Relaxed structures: Cd0.0625Zn0.9375O/ZnO on GaN(0001)

Each layer is strained to the substrate's lattice, and an alloy is one quasirandom cell.

A superlattice of the two layers (Cd2O48Zn46), relaxed in r2SCAN:
96
Lattice="6.364 0 0 -3.182 5.5114 0 0 0 31.9644" pbc="T T T"
O 1.688 0.862 0.593
O 4.676 0.862 0.593
O 0 3.787 0.593
O 3.182 3.674 0.676
Zn 3.182 1.835 1.359
Zn -1.589 4.594 1.359
Zn 1.589 4.594 1.359
Cd 0 1.837 1.483
O 3.182 1.83 3.337
O -1.585 4.596 3.337
O 1.585 4.596 3.337
O 0 1.837 3.628
Zn 3.182 3.674 4.024
Zn 1.633 0.894 4.112
Zn 4.731 0.894 4.112
Zn 0 3.723 4.112
O 3.182 3.674 5.99
O 1.606 0.91 6.068
O 4.758 0.91 6.068
O 0 3.691 6.068
Zn 0 1.837 6.711
Zn 3.182 1.858 6.739
Zn -1.609 4.583 6.739
Zn 1.609 4.583 6.739
O 0 1.837 8.687
O 3.182 1.858 8.69
O -1.609 4.582 8.69
O 1.609 4.582 8.69
Zn 1.598 0.915 9.355
Zn 4.766 0.915 9.355
Zn 0 3.682 9.355
Zn 3.182 3.674 9.428
O 1.688 0.862 11.298
O 4.676 0.862 11.298
O 0 3.786 11.298
O 3.182 3.674 11.4
Zn 3.182 1.83 12.068
Zn -1.585 4.596 12.068
Zn 1.585 4.596 12.068
Cd 0 1.837 12.187
O 3.182 1.831 14.046
O -1.586 4.596 14.046
O 1.585 4.596 14.047
O 0 1.837 14.332
Zn 3.182 3.674 14.733
Zn 1.632 0.895 14.819
Zn 4.732 0.895 14.819
Zn 0 3.722 14.819
O 3.182 3.674 16.707
O 1.607 0.909 16.774
O 4.757 0.909 16.774
O 0 3.693 16.774
Zn 0 1.837 17.41
Zn 3.182 1.853 17.448
Zn -1.605 4.585 17.448
Zn 1.604 4.585 17.448
O 0 1.837 19.377
O 3.182 1.843 19.403
O -1.596 4.59 19.403
O 1.596 4.59 19.403
Zn 1.587 0.921 20.073
Zn 4.777 0.921 20.073
Zn 0 3.67 20.073
Zn 3.182 3.674 20.094
O 1.59 0.919 22.03
O 4.774 0.919 22.03
O 0 3.673 22.03
O 3.182 3.674 22.047
Zn 0 1.837 22.714
Zn 3.182 1.834 22.715
Zn -1.588 4.595 22.715
Zn 1.588 4.595 22.715
O 0 1.837 24.671
O 3.182 1.835 24.671
O -1.589 4.594 24.671
O 1.589 4.594 24.671
Zn 3.182 3.674 25.342
Zn 1.59 0.919 25.352
Zn 4.774 0.919 25.352
Zn 0 3.673 25.352
O 1.589 0.92 27.309
O 4.775 0.92 27.309
O 0 3.672 27.309
O 3.182 3.674 27.294
Zn 0 1.837 27.998
Zn 3.182 1.842 27.982
Zn -1.595 4.591 27.982
Zn 1.595 4.591 27.982
O 3.182 1.852 29.936
O -1.604 4.585 29.936
O 1.604 4.585 29.936
O 0 1.837 29.96
Zn 1.602 0.912 30.613
Zn 4.762 0.912 30.613
Zn 0 3.687 30.613
Zn 3.182 3.674 30.658

A superlattice of the two layers (CdO48Zn47), relaxed in r2SCAN:
96
Lattice="6.364 0 0 -3.182 5.5114 0 0 0 31.9644" pbc="T T T"
O 0 1.837 0.675
O 3.182 1.835 0.68
O -1.589 4.594 0.68
O 1.59 4.594 0.68
Zn 1.589 0.92 1.369
Zn 4.775 0.92 1.369
Zn 0 3.672 1.369
Zn 3.182 3.674 1.363
O 1.589 0.92 3.333
O 4.775 0.92 3.333
O 0 3.672 3.333
O 3.182 3.674 3.322
Zn 0 1.837 4.03
Zn 3.182 1.841 4.015
Zn -1.594 4.591 4.015
Zn 1.595 4.591 4.015
O 0 1.837 6
O 3.182 1.852 5.977
O -1.604 4.585 5.977
O 1.604 4.585 5.978
Zn 1.601 0.913 6.66
Zn 4.763 0.913 6.66
Zn 0 3.686 6.66
Zn 3.182 3.674 6.71
O 1.688 0.863 8.608
O 4.676 0.863 8.608
O 0 3.786 8.608
O 3.182 3.674 8.693
Zn 3.182 1.833 9.378
Zn -1.588 4.595 9.378
Zn 1.588 4.595 9.378
Cd 0 1.837 9.505
O 3.182 1.831 11.364
O -1.586 4.596 11.364
O 1.586 4.596 11.364
O 0 1.837 11.657
Zn 1.633 0.894 12.145
Zn 4.73 0.894 12.145
Zn 0 3.723 12.145
Zn 3.182 3.674 12.061
O 3.182 3.674 14.038
O 1.608 0.909 14.104
O 4.756 0.909 14.104
O 0 3.693 14.105
Zn 0 1.837 14.74
Zn 3.182 1.853 14.786
Zn -1.604 4.585 14.786
Zn 1.605 4.585 14.786
O 0 1.837 16.717
O 3.182 1.844 16.746
O -1.597 4.59 16.746
O 1.597 4.59 16.746
Zn 1.587 0.921 17.42
Zn 4.777 0.921 17.42
Zn 0 3.669 17.42
Zn 3.182 3.674 17.45
O 1.59 0.919 19.387
O 4.774 0.919 19.387
O 0 3.673 19.387
O 3.182 3.674 19.408
Zn 0 1.837 20.079
Zn 3.182 1.833 20.082
Zn -1.587 4.595 20.082
Zn 1.587 4.595 20.082
O 0 1.837 22.042
O 3.182 1.836 22.045
O -1.59 4.593 22.045
O 1.59 4.593 22.045
Zn 1.59 0.919 22.731
Zn 4.773 0.919 22.731
Zn 0 3.674 22.731
Zn 3.182 3.674 22.727
O 1.59 0.919 24.694
O 4.773 0.919 24.694
O 0 3.674 24.694
O 3.182 3.674 24.691
Zn 0 1.837 25.383
Zn 3.182 1.837 25.38
Zn -1.591 4.593 25.38
Zn 1.591 4.593 25.38
O 0 1.837 27.346
O 3.182 1.837 27.343
O -1.591 4.593 27.343
O 1.591 4.593 27.343
Zn 1.592 0.918 28.03
Zn 4.772 0.918 28.03
Zn 0 3.675 28.03
Zn 3.182 3.674 28.032
O 1.592 0.918 29.993
O 4.772 0.918 29.993
O 0 3.675 29.993
O 3.182 3.674 29.994
Zn 0 1.837 30.677
Zn 3.182 1.837 30.682
Zn -1.591 4.593 30.682
Zn 1.591 4.593 30.682
